Relaxed crystal structures

Li2BeTiO4 (Pc), relaxed in r2SCAN:
{"group": "Pn", "cell": {"a": 6.234, "b": 5.199, "c": 4.783, "beta": 89.93}, "sites": [["Li", "2a", 0.5, 0.8152, 0], ["Li", "2a", 0.7539, 0.3438, -0.0017], ["Be", "2a", 0.2511, 0.3266, 0.0097], ["Ti", "2a", 0.0039, 0.8269, 0.0052], ["O", "2a", 0.9729, 0.8117, 0.3843], ["O", "2a", 0.534, 0.835, 0.4101], ["O", "2a", 0.2653, 0.311, 0.3522], ["O", "2a", 0.7366, 0.369, 0.4127]]}

Li2BeTiO4 (C2221), relaxed in r2SCAN:
{"group": "C222_1", "cell": {"a": 7.251, "b": 7.093, "c": 6.232}, "sites": [["Li", "4a", 0.8046, 0, 0], ["Li", "4b", 0, 0.3262, 0.25], ["Be", "4b", 0, 0.6755, 0.25], ["Ti", "4a", 0.1776, 0, 0], ["O", "8c", 0.3203, 0.9677, 0.7647], ["O", "8c", 0.0153, 0.8052, 0.031]]}

Li2BeTiO4 (I-4), relaxed in r2SCAN:
{"group": "I-4", "cell": {"a": 4.392, "c": 8.057}, "sites": [["Ti", "2a", 0, 0, 0], ["Li", "2b", 0, 0, 0.5], ["Be", "2c", 0, 0.5, 0.25], ["Li", "2d", 0, 0.5, 0.75], ["O", "8g", 0.204, 0.2678, 0.1315]]}

Li3AlTiO5 (Pna21), relaxed in r2SCAN:
{"group": "Pna2_1", "cell": {"a": 5.381, "b": 15.921, "c": 4.947}, "sites": [["Li", "4a", 0.1606, 0.0012, -0.0001], ["Li", "4a", 0.1694, 0.199, 0], ["Li", "4a", 0.178, 0.6008, 0.0014], ["Ti", "4a", 0.1649, 0.4014, -0.0011], ["Al", "4a", 0.1674, 0.797, 0.0032], ["O", "4a", 0.1859, 0.9948, 0.3952], ["O", "4a", 0.1458, 0.2113, 0.4024], ["O", "4a", 0.1905, 0.3895, 0.3762], ["O", "4a", 0.1505, 0.6006, 0.3981], ["O", "4a", 0.1755, 0.8052, 0.3611]]}

Li10Ti3Si2O15 (Cmc21), relaxed in r2SCAN:
{"group": "Cmc2_1", "cell": {"a": 9.398, "b": 5.485, "c": 24.498}, "sites": [["Li", "8b", 0.1695, 0.6623, 0.03], ["Li", "8b", 0.1788, 0.3523, 0.1303], ["Li", "8b", 0.1681, 0.6664, 0.2291], ["Li", "8b", 0.1796, 0.3581, 0.3268], ["Li", "8b", 0.1716, 0.67, 0.427], ["Ti", "4a", 0, 0.1684, 0.0301], ["Si", "4a", 0, 0.823, 0.1284], ["Ti", "4a", 0, 0.1685, 0.228], ["Si", "4a", 0, 0.8263, 0.3273], ["Ti", "4a", 0, 0.1812, 0.4238], ["O", "4a", 0, 0.8549, 0], ["O", "4a", 0, 0.1161, 0.1073], ["O", "4a", 0, 0.8519, 0.1964], ["O", "4a", 0, 0.1181, 0.3051], ["O", "4a", 0, 0.8564, 0.3953], ["O", "8b", 0.154, 0.3227, 0.0085], ["O", "8b", 0.1444, 0.6914, 0.1092], ["O", "8b", 0.1547, 0.3276, 0.2098], ["O", "8b", 0.144, 0.6966, 0.3075], ["O", "8b", 0.156, 0.3369, 0.4056]]}

Li10Ti3Si2O15 (Cmc21), relaxed in r2SCAN:
{"group": "Cmc2_1", "cell": {"a": 9.4, "b": 27.375, "c": 4.901}, "sites": [["Li", "8b", 0.1807, 0.069, 0.0052], ["Li", "8b", 0.1764, 0.2678, 0.0051], ["Li", "8b", 0.1672, 0.4696, 0.0018], ["Li", "8b", 0.1688, 0.669, 0.005], ["Li", "8b", 0.1727, 0.8662, 0.0065], ["Ti", "4a", 0, 0.036, 0.5038], ["Si", "4a", 0, 0.2369, 0.4984], ["Si", "4a", 0, 0.4362, 0.4961], ["Ti", "4a", 0, 0.6326, 0.4985], ["Ti", "4a", 0, 0.8318, 0.5002], ["O", "4a", 0, 0.0297, 0.8865], ["O", "4a", 0, 0.231, 0.8379], ["O", "4a", 0, 0.4302, 0.8355], ["O", "4a", 0, 0.6223, 0.8846], ["O", "4a", 0, 0.8215, 0.8864], ["O", "8b", 0.1569, 0.0662, 0.4025], ["O", "8b", 0.1444, 0.2631, 0.4015], ["O", "8b", 0.1441, 0.4624, 0.399], ["O", "8b", 0.1531, 0.6648, 0.403], ["O", "8b", 0.1544, 0.8631, 0.4033]]}

Li10Ti3Si2O15 (Cc), relaxed in r2SCAN:
{"group": "Cc", "cell": {"a": 21.802, "b": 5.465, "c": 10.597, "beta": 92.07}, "sites": [["Li", "4a", 0.0633, 0.912, 0.1097], ["Li", "4a", 0.9935, 0.9137, 0.833], ["Li", "4a", 0.1617, 0.596, 0.002], ["Li", "4a", 0.0936, 0.5934, 0.7302], ["Li", "4a", 0.2613, 0.9085, 0.9089], ["Li", "4a", 0.1913, 0.9082, 0.6266], ["Li", "4a", 0.3585, 0.593, 0.8085], ["Li", "4a", 0.2904, 0.5959, 0.5339], ["Li", "4a", 0.4587, 0.9105, 0.7073], ["Li", "4a", 0.3885, 0.9091, 0.4266], ["Ti", "4a", 0.0276, 0.4206, 0.9675], ["Si", "4a", 0.1257, 0.0675, 0.8694], ["Ti", "4a", 0.2253, 0.4092, 0.7685], ["Si", "4a", 0.3246, 0.0663, 0.6691], ["Ti", "4a", 0.4221, 0.4216, 0.5743], ["O", "4a", -0.0016, 0.1065, 0.9991], ["O", "4a", 0.1045, 0.3621, 0.8899], ["O", "4a", 0.1933, 0.094, 0.8009], ["O", "4a", 0.3025, 0.3589, 0.6922], ["O", "4a", 0.3924, 0.0971, 0.6014], ["O", "4a", 0.0366, 0.5722, 0.1133], ["O", "4a", 0.9745, 0.5745, 0.8671], ["O", "4a", 0.1354, 0.9353, 0.0041], ["O", "4a", 0.0777, 0.933, 0.7737], ["O", "4a", 0.2372, 0.5689, 0.9105], ["O", "4a", 0.1759, 0.5672, 0.6626], ["O", "4a", 0.3336, 0.9339, 0.8038], ["O", "4a", 0.2762, 0.9369, 0.5728], ["O", "4a", 0.4345, 0.5757, 0.7184], ["O", "4a", 0.3718, 0.5755, 0.4687]]}
